Relaxed structures from a DFT study of In on Ag's site at the top of the slip by 1/6[11-2] on (111) in Ag (Fm-3m)

They can include metastable forms and reference structures, such as a clean host or a free molecule. Learned potentials proposed many of the starting structures, and made any amorphous part.

A guest at one site (Ag107In), relaxed in r2SCAN with the slip held:
108
Lattice="8.7081 -5.0276 0 0 10.0552 0 0.7547 0.4357 21.4072" pbc="T T T"
Ag 5.806 -1.676 1.139
Ag 8.708 -1.675 1.137
Ag 1.452 0.838 1.132
Ag 4.355 0.838 1.137
Ag 7.256 0.838 1.141
Ag 2.903 3.353 1.137
Ag 5.804 3.351 1.14
Ag 8.708 3.351 1.136
Ag 1.451 5.866 1.139
Ag 4.354 5.865 1.141
Ag 7.256 5.866 1.136
Ag 2.903 8.379 1.137
Ag 8.708 -3.352 3.501
Ag 4.358 -0.84 3.504
Ag 7.259 -0.838 3.507
Ag 2.904 1.676 3.501
Ag 5.804 1.674 3.507
Ag 8.707 1.678 3.506
Ag 1.452 4.194 3.504
Ag 4.352 4.189 3.507
Ag 7.254 4.188 3.503
Ag 2.904 6.705 3.507
Ag 5.806 6.701 3.506
Ag 1.451 9.218 3.501
Ag 7.254 -2.513 5.874
Ag 2.914 -0.005 5.86
Ag 5.81 -0.003 5.878
Ag 8.708 0.004 5.879
Ag 1.453 2.526 5.86
Ag 4.357 2.515 5.874
Ag 7.252 2.511 5.876
Ag 2.902 5.033 5.878
Ag 5.8 5.025 5.876
Ag 8.697 5.022 5.861
Ag 1.451 7.539 5.874
Ag 4.357 7.539 5.879
Ag 5.807 -1.676 8.257
Ag 8.702 -1.661 8.258
In 1.45 0.837 8.265
Ag 4.38 0.84 8.255
Ag 7.259 0.836 8.256
Ag 8.691 3.331 8.255
Ag 2.917 3.373 8.255
Ag 5.804 3.351 8.254
Ag 1.452 5.867 8.257
Ag 4.353 5.868 8.256
Ag 7.23 5.862 8.255
Ag 2.912 8.366 8.258
Ag 6.556 -2.915 10.703
Ag 2.212 -0.412 10.727
Ag 5.113 -0.403 10.705
Ag 8.01 -0.4 10.704
Ag 0.749 2.121 10.727
Ag 3.666 2.117 10.712
Ag 6.56 2.112 10.697
Ag 2.208 4.629 10.705
Ag 5.108 4.625 10.697
Ag 8.003 4.621 10.711
Ag 0.753 7.135 10.703
Ag 3.658 7.137 10.704
Ag 5.107 -2.077 13.075
Ag 8.008 -2.077 13.078
Ag 0.753 0.435 13.082
Ag 3.658 0.436 13.081
Ag 6.56 0.438 13.074
Ag 8.012 2.948 13.073
Ag 2.207 2.95 13.081
Ag 5.111 2.951 13.076
Ag 0.755 5.461 13.075
Ag 3.66 5.462 13.074
Ag 6.559 5.465 13.073
Ag 2.206 7.973 13.078
Ag 8.009 -3.754 15.444
Ag 3.658 -1.241 15.444
Ag 6.559 -1.239 15.442
Ag 2.206 1.274 15.448
Ag 5.11 1.274 15.443
Ag 8.012 1.274 15.44
Ag 0.754 3.788 15.444
Ag 3.658 3.788 15.443
Ag 6.561 3.788 15.441
Ag 2.207 6.3 15.442
Ag 5.109 6.302 15.44
Ag 0.754 8.813 15.444
Ag 6.559 -2.916 17.811
Ag 2.206 -0.404 17.812
Ag 5.11 -0.402 17.81
Ag 8.011 -0.401 17.809
Ag 0.753 2.112 17.812
Ag 3.659 2.112 17.811
Ag 6.561 2.111 17.809
Ag 2.207 4.626 17.81
Ag 5.109 4.627 17.809
Ag 8.01 4.625 17.812
Ag 0.754 7.138 17.811
Ag 3.658 7.138 17.809
Ag 5.109 -2.079 20.179
Ag 8.011 -2.077 20.178
Ag 0.754 0.435 20.177
Ag 3.659 0.435 20.176
Ag 6.561 0.436 20.179
Ag 8.011 2.948 20.179
Ag 2.206 2.952 20.176
Ag 5.11 2.95 20.177
Ag 0.753 5.464 20.179
Ag 3.658 5.464 20.179
Ag 6.559 5.463 20.179
Ag 2.206 7.976 20.178

A guest at one site (Ag107In), relaxed in r2SCAN with the slip held:
108
Lattice="8.7081 -5.0276 0 0 10.0552 0 0.7547 0.4357 21.4072" pbc="T T T"
Ag 5.807 -1.674 1.136
Ag 8.709 -1.678 1.135
Ag 1.448 0.836 1.132
Ag 4.354 0.838 1.128
Ag 7.26 0.836 1.133
Ag 8.707 3.35 1.136
Ag 2.903 3.352 1.128
Ag 5.806 3.352 1.129
Ag 1.453 5.866 1.136
Ag 4.354 5.869 1.133
Ag 7.255 5.866 1.136
Ag 2.901 8.381 1.135
Ag 8.704 -3.354 3.507
Ag 4.354 -0.841 3.503
Ag 7.26 -0.84 3.507
Ag 2.893 1.67 3.488
Ag 5.817 1.67 3.488
Ag 8.712 1.673 3.507
Ag 1.449 4.191 3.503
Ag 4.354 4.203 3.488
Ag 7.259 4.191 3.503
Ag 2.902 6.708 3.507
Ag 5.805 6.708 3.507
Ag 1.448 9.215 3.507
Ag 7.257 -2.513 5.884
Ag 2.892 -0.019 5.885
Ag 5.816 -0.018 5.885
Ag 8.708 0 5.885
Ag 1.43 2.514 5.885
In 4.355 2.514 5.888
Ag 7.278 2.514 5.885
Ag 2.892 5.046 5.885
Ag 5.816 5.046 5.885
Ag 8.708 5.028 5.883
Ag 1.452 7.541 5.884
Ag 4.354 7.541 5.885
Ag 5.806 -1.679 8.263
Ag 8.704 -1.673 8.262
Ag 1.447 0.836 8.265
Ag 4.352 0.825 8.284
Ag 7.259 0.837 8.267
Ag 2.89 3.356 8.284
Ag 5.818 3.359 8.285
Ag 8.713 3.354 8.262
Ag 1.448 5.868 8.263
Ag 4.355 5.868 8.267
Ag 7.261 5.869 8.262
Ag 2.903 8.374 8.262
Ag 6.561 -2.917 10.703
Ag 2.207 -0.402 10.7
Ag 5.111 -0.406 10.708
Ag 8.011 -0.403 10.705
Ag 0.755 2.113 10.7
Ag 3.658 2.112 10.712
Ag 6.561 2.109 10.71
Ag 2.204 4.629 10.708
Ag 5.107 4.627 10.71
Ag 8.011 4.625 10.701
Ag 0.754 7.141 10.703
Ag 3.657 7.14 10.705
Ag 5.11 -2.079 13.072
Ag 8.012 -2.079 13.069
Ag 0.755 0.436 13.068
Ag 3.656 0.434 13.073
Ag 6.561 0.435 13.074
Ag 2.204 2.949 13.073
Ag 5.109 2.95 13.078
Ag 8.012 2.95 13.073
Ag 0.754 5.465 13.072
Ag 3.657 5.465 13.074
Ag 6.561 5.464 13.073
Ag 2.206 7.978 13.069
Ag 8.012 -3.753 15.438
Ag 3.656 -1.241 15.439
Ag 6.561 -1.241 15.439
Ag 2.204 1.273 15.44
Ag 5.109 1.272 15.441
Ag 8.013 1.274 15.439
Ag 0.753 3.787 15.439
Ag 3.656 3.789 15.441
Ag 6.561 3.788 15.44
Ag 2.206 6.303 15.439
Ag 5.109 6.302 15.439
Ag 0.756 8.815 15.438
Ag 6.561 -2.915 17.808
Ag 2.205 -0.404 17.808
Ag 5.109 -0.403 17.807
Ag 8.012 -0.403 17.808
Ag 0.753 2.112 17.808
Ag 3.656 2.111 17.806
Ag 6.562 2.111 17.805
Ag 2.205 4.626 17.807
Ag 5.109 4.627 17.805
Ag 8.012 4.626 17.807
Ag 0.756 7.139 17.808
Ag 3.656 7.14 17.808
Ag 5.109 -2.077 20.176
Ag 8.011 -2.078 20.178
Ag 0.754 0.435 20.176
Ag 3.657 0.435 20.173
Ag 6.561 0.435 20.173
Ag 2.205 2.95 20.173
Ag 5.109 2.95 20.168
Ag 8.013 2.949 20.174
Ag 0.756 5.463 20.176
Ag 3.657 5.464 20.173
Ag 6.56 5.465 20.174
Ag 2.206 7.977 20.178

A guest at one site (Ag107In), relaxed in r2SCAN with the slip held:
108
Lattice="8.7081 -5.0276 0 0 10.0552 0 0.7547 0.4357 21.4072" pbc="T T T"
Ag 5.809 -1.678 1.136
Ag 8.705 -1.674 1.132
Ag 1.441 0.832 1.116
Ag 4.365 0.832 1.117
Ag 7.26 0.835 1.137
Ag 8.704 3.35 1.136
Ag 2.903 3.365 1.117
Ag 5.808 3.353 1.132
Ag 1.451 5.87 1.136
Ag 4.353 5.87 1.137
Ag 7.253 5.863 1.136
Ag 2.903 8.376 1.132
Ag 8.687 -3.352 3.514
Ag 4.364 -0.856 3.514
Ag 7.257 -0.838 3.514
In 2.903 1.676 3.514
Ag 5.827 1.676 3.514
Ag 8.708 1.676 3.514
Ag 1.441 4.208 3.514
Ag 4.365 4.208 3.514
Ag 7.257 4.19 3.514
Ag 2.903 6.703 3.514
Ag 5.805 6.703 3.514
Ag 1.441 9.199 3.514
Ag 7.253 -2.511 5.891
Ag 2.902 -0.013 5.911
Ag 5.808 -0.001 5.895
Ag 8.705 0.003 5.891
Ag 1.44 2.52 5.911
Ag 4.364 2.52 5.912
Ag 7.261 2.516 5.891
Ag 2.903 5.031 5.895
Ag 5.809 5.03 5.891
Ag 8.705 5.026 5.895
Ag 1.452 7.537 5.891
Ag 4.355 7.537 5.891
Ag 5.803 -1.676 8.263
Ag 8.704 -1.674 8.266
Ag 1.45 0.837 8.27
Ag 4.354 0.838 8.271
Ag 7.257 0.84 8.263
Ag 2.902 3.352 8.271
Ag 5.81 3.354 8.267
Ag 8.71 3.351 8.262
Ag 1.45 5.864 8.263
Ag 4.356 5.864 8.263
Ag 7.257 5.868 8.262
Ag 2.902 8.375 8.266
Ag 6.56 -2.916 10.698
Ag 2.206 -0.404 10.702
Ag 5.11 -0.403 10.702
Ag 8.011 -0.401 10.7
Ag 0.753 2.112 10.702
Ag 3.658 2.112 10.707
Ag 6.56 2.111 10.701
Ag 2.206 4.627 10.702
Ag 5.108 4.626 10.701
Ag 8.012 4.625 10.698
Ag 0.755 7.139 10.698
Ag 3.658 7.138 10.7
Ag 5.11 -2.079 13.068
Ag 8.01 -2.078 13.068
Ag 0.753 0.435 13.07
Ag 3.658 0.434 13.07
Ag 6.561 0.436 13.069
Ag 8.012 2.949 13.068
Ag 2.205 2.951 13.07
Ag 5.11 2.95 13.069
Ag 0.754 5.465 13.068
Ag 3.658 5.465 13.069
Ag 6.56 5.465 13.068
Ag 2.205 7.976 13.068
Ag 8.01 -3.754 15.437
Ag 3.657 -1.241 15.436
Ag 6.56 -1.241 15.437
Ag 2.205 1.273 15.435
Ag 5.111 1.273 15.434
Ag 8.013 1.274 15.437
Ag 0.754 3.788 15.436
Ag 3.658 3.789 15.434
Ag 6.561 3.788 15.436
Ag 2.205 6.302 15.437
Ag 5.109 6.302 15.437
Ag 0.754 8.814 15.437
Ag 6.56 -2.916 17.808
Ag 2.206 -0.403 17.802
Ag 5.11 -0.403 17.802
Ag 8.012 -0.403 17.805
Ag 0.754 2.112 17.802
Ag 3.658 2.112 17.797
Ag 6.561 2.111 17.803
Ag 2.206 4.627 17.802
Ag 5.109 4.627 17.803
Ag 8.01 4.625 17.806
Ag 0.754 7.139 17.808
Ag 3.657 7.14 17.805
Ag 5.11 -2.077 20.173
Ag 8.012 -2.08 20.173
Ag 0.751 0.434 20.169
Ag 3.658 0.435 20.165
Ag 6.564 0.434 20.169
Ag 2.206 2.95 20.165
Ag 5.109 2.95 20.166
Ag 8.011 2.948 20.173
Ag 0.756 5.464 20.173
Ag 3.657 5.467 20.169
Ag 6.558 5.464 20.173
Ag 2.204 7.979 20.173

A guest at one site (Ag107In), relaxed in r2SCAN with the slip held:
108
Lattice="8.7081 -5.0276 0 0 10.0552 0 0.7547 0.4357 21.4072" pbc="T T T"
Ag 5.805 -1.676 1.143
Ag 8.698 -1.658 1.143
In 1.451 0.838 1.143
Ag 4.375 0.838 1.143
Ag 7.257 0.838 1.143
Ag 8.698 3.333 1.143
Ag 2.913 3.37 1.143
Ag 5.805 3.352 1.143
Ag 1.451 5.866 1.143
Ag 4.354 5.866 1.143
Ag 7.236 5.866 1.143
Ag 2.913 8.361 1.143
Ag 8.697 -3.345 3.541
Ag 4.357 -0.839 3.525
Ag 7.253 -0.835 3.52
Ag 2.913 1.682 3.541
Ag 5.809 1.678 3.521
Ag 8.709 1.672 3.52
Ag 1.452 4.193 3.525
Ag 4.358 4.192 3.521
Ag 7.254 4.188 3.525
Ag 2.903 6.699 3.52
Ag 5.802 6.706 3.52
Ag 1.451 9.204 3.541
Ag 7.253 -2.512 5.895
Ag 2.903 0 5.9
Ag 5.805 0.002 5.892
Ag 8.707 -0.001 5.891
Ag 1.451 2.514 5.9
Ag 4.358 2.516 5.896
Ag 7.259 2.513 5.891
Ag 2.904 5.026 5.892
Ag 5.806 5.03 5.891
Ag 8.707 5.027 5.899
Ag 1.451 7.537 5.895
Ag 4.352 7.541 5.891
Ag 5.804 -1.675 8.259
Ag 8.707 -1.675 8.262
Ag 1.451 0.838 8.268
Ag 4.355 0.838 8.262
Ag 7.257 0.838 8.257
Ag 2.903 3.353 8.262
Ag 5.807 3.353 8.26
Ag 8.708 3.351 8.262
Ag 1.451 5.864 8.259
Ag 4.354 5.866 8.257
Ag 7.255 5.866 8.262
Ag 2.903 8.378 8.262
Ag 6.559 -2.916 10.697
Ag 2.207 -0.404 10.7
Ag 5.11 -0.403 10.697
Ag 8.011 -0.401 10.697
Ag 0.754 2.113 10.7
Ag 3.658 2.112 10.697
Ag 6.561 2.111 10.696
Ag 2.206 4.627 10.697
Ag 5.108 4.626 10.696
Ag 8.01 4.625 10.698
Ag 0.754 7.138 10.697
Ag 3.659 7.138 10.697
Ag 5.109 -2.079 13.066
Ag 8.01 -2.078 13.065
Ag 0.753 0.435 13.065
Ag 3.659 0.435 13.063
Ag 6.561 0.436 13.066
Ag 5.109 2.95 13.065
Ag 8.011 2.948 13.067
Ag 2.207 2.952 13.063
Ag 0.754 5.464 13.066
Ag 3.658 5.464 13.066
Ag 6.558 5.463 13.067
Ag 2.206 7.976 13.065
Ag 8.01 -3.754 15.431
Ag 3.658 -1.241 15.431
Ag 6.561 -1.241 15.434
Ag 2.207 1.274 15.426
Ag 5.11 1.273 15.432
Ag 8.011 1.273 15.436
Ag 0.754 3.789 15.431
Ag 3.658 3.789 15.432
Ag 6.559 3.787 15.434
Ag 2.206 6.302 15.434
Ag 5.108 6.301 15.436
Ag 0.754 8.814 15.431
Ag 6.561 -2.918 17.802
Ag 2.206 -0.403 17.794
Ag 5.112 -0.404 17.799
Ag 8.013 -0.402 17.803
Ag 0.754 2.112 17.794
Ag 3.658 2.112 17.795
Ag 6.559 2.11 17.802
Ag 2.206 4.629 17.799
Ag 5.107 4.626 17.802
Ag 8.008 4.623 17.798
Ag 0.753 7.141 17.802
Ag 3.659 7.141 17.803
Ag 5.112 -2.081 20.173
Ag 8.009 -2.077 20.169
Ag 0.744 0.43 20.153
Ag 3.669 0.429 20.153
Ag 6.563 0.433 20.173
Ag 8.008 2.947 20.173
Ag 2.206 2.963 20.153
Ag 5.112 2.951 20.169
Ag 0.754 5.468 20.173
Ag 3.657 5.468 20.173
Ag 6.556 5.461 20.173
Ag 2.206 7.974 20.169

A guest at one site (Ag107In), relaxed in r2SCAN with the slip held:
108
Lattice="8.7081 -5.0276 0 0 10.0552 0 0.7547 0.4357 21.4072" pbc="T T T"
Ag 5.802 -1.673 1.149
Ag 4.358 0.84 1.15
Ag 7.257 0.834 1.149
Ag 2.907 3.354 1.15
Ag 1.452 5.861 1.149
Ag 4.351 5.868 1.149
Ag 8.708 -1.673 1.154
Ag 1.462 0.844 1.17
Ag 8.708 3.339 1.17
Ag 5.803 3.35 1.154
Ag 7.245 5.872 1.17
Ag 2.905 8.378 1.154
Ag 8.708 -3.351 3.529
Ag 4.353 -0.836 3.521
Ag 7.256 -0.839 3.52
Ag 2.906 1.678 3.525
Ag 5.807 1.676 3.521
Ag 8.708 1.672 3.524
Ag 1.453 4.188 3.521
Ag 4.355 4.192 3.521
Ag 7.256 4.189 3.528
Ag 2.901 6.703 3.52
Ag 5.802 6.705 3.524
Ag 1.452 9.217 3.529
Ag 7.256 -2.513 5.891
Ag 2.904 0 5.891
Ag 5.806 0 5.886
Ag 8.708 -0.001 5.888
Ag 1.452 2.515 5.891
Ag 4.355 2.514 5.888
Ag 7.256 2.513 5.891
Ag 2.903 5.028 5.886
Ag 5.804 5.028 5.891
Ag 8.707 5.027 5.896
Ag 1.452 7.54 5.891
Ag 4.353 7.542 5.888
Ag 5.805 -1.675 8.257
Ag 8.708 -1.675 8.257
Ag 1.453 0.839 8.258
Ag 4.356 0.838 8.256
Ag 7.256 0.837 8.257
Ag 8.708 3.35 8.26
Ag 2.903 3.353 8.256
Ag 5.805 3.352 8.259
Ag 1.452 5.865 8.257
Ag 4.353 5.865 8.257
Ag 7.255 5.866 8.26
Ag 2.904 8.379 8.257
Ag 6.559 -2.915 10.694
Ag 2.208 -0.403 10.692
Ag 5.11 -0.402 10.695
Ag 8.011 -0.401 10.695
Ag 0.755 2.114 10.692
Ag 3.658 2.112 10.693
Ag 6.559 2.11 10.695
Ag 2.207 4.626 10.695
Ag 5.107 4.626 10.695
Ag 8.01 4.625 10.694
Ag 0.755 7.138 10.694
Ag 3.658 7.138 10.695
Ag 5.11 -2.079 13.064
Ag 8.011 -2.077 13.061
Ag 0.755 0.436 13.056
Ag 3.658 0.435 13.061
Ag 6.56 0.436 13.066
Ag 5.108 2.949 13.064
Ag 8.011 2.948 13.061
Ag 2.206 2.951 13.061
Ag 0.755 5.464 13.064
Ag 3.657 5.463 13.066
Ag 6.559 5.464 13.061
Ag 2.207 7.976 13.061
Ag 8.011 -3.754 15.423
Ag 3.661 -1.242 15.428
Ag 6.562 -1.24 15.432
Ag 2.207 1.274 15.424
Ag 5.108 1.272 15.431
Ag 8.01 1.276 15.431
Ag 0.755 3.791 15.428
Ag 3.655 3.788 15.431
Ag 6.557 3.785 15.427
Ag 2.207 6.303 15.432
Ag 5.11 6.299 15.431
Ag 0.755 8.815 15.423
Ag 6.557 -2.915 17.798
Ag 2.218 -0.408 17.782
Ag 5.112 -0.405 17.802
Ag 8.011 -0.398 17.802
Ag 0.755 2.125 17.782
Ag 3.66 2.113 17.798
Ag 6.556 2.109 17.802
Ag 2.206 4.63 17.802
Ag 5.105 4.623 17.802
Ag 8.001 4.619 17.782
Ag 0.755 7.136 17.798
Ag 3.661 7.137 17.802
Ag 5.109 -2.078 20.18
Ag 8.001 -2.06 20.18
In 0.755 0.436 20.18
Ag 3.679 0.436 20.179
Ag 6.56 0.436 20.18
Ag 5.109 2.95 20.18
Ag 8.001 2.931 20.18
Ag 2.217 2.968 20.179
Ag 0.755 5.463 20.18
Ag 3.657 5.463 20.18
Ag 6.539 5.463 20.18
Ag 2.216 7.959 20.18
